Relaxed crystal structures

Ho3NTe3 (P21/c), relaxed in HSE06:
{"group": "P2_1/c", "cell": {"a": 8.05, "b": 11.898, "c": 8.596, "beta": 108.84}, "sites": [["Ho", "4e", 0.1016, 0.0237, 0.363], ["Ho", "4e", 0.2675, 0.7086, 0.152], ["Ho", "4e", 0.338, 0.0872, 0.7948], ["N", "4e", 0.173, 0.5349, 0.1231], ["Te", "4e", 0.0066, 0.2331, 0.6885], ["Te", "4e", 0.2775, 0.5209, 0.5876], ["Te", "4e", 0.4522, 0.1937, 0.5184]]}

Ho3NTe3 (Pnma), relaxed in HSE06:
{"group": "Pnma", "cell": {"a": 15.364, "b": 4.055, "c": 12.978}, "sites": [["Ho", "4c", 0.14, 0.25, 0.2096], ["Ho", "4c", 0.9473, 0.25, 0.355], ["Ho", "4c", 0.9569, 0.75, 0.1274], ["N", "4c", -0.0006, 0.25, 0.2009], ["Te", "4c", 0.0961, 0.75, 0.3979], ["Te", "4c", 0.1341, 0.75, 0.0263], ["Te", "4c", 0.8106, 0.75, 0.2848]]}

KTlSe (P21/m), relaxed in HSE06:
{"group": "P2_1/m", "cell": {"a": 6.385, "b": 4.725, "c": 7.793, "beta": 113.48}, "sites": [["K", "2e", 0.2148, 0.25, 0.4092], ["Tl", "2e", 0.2281, 0.25, 0.9262], ["Se", "2e", 0.6468, 0.25, 0.2699]]}
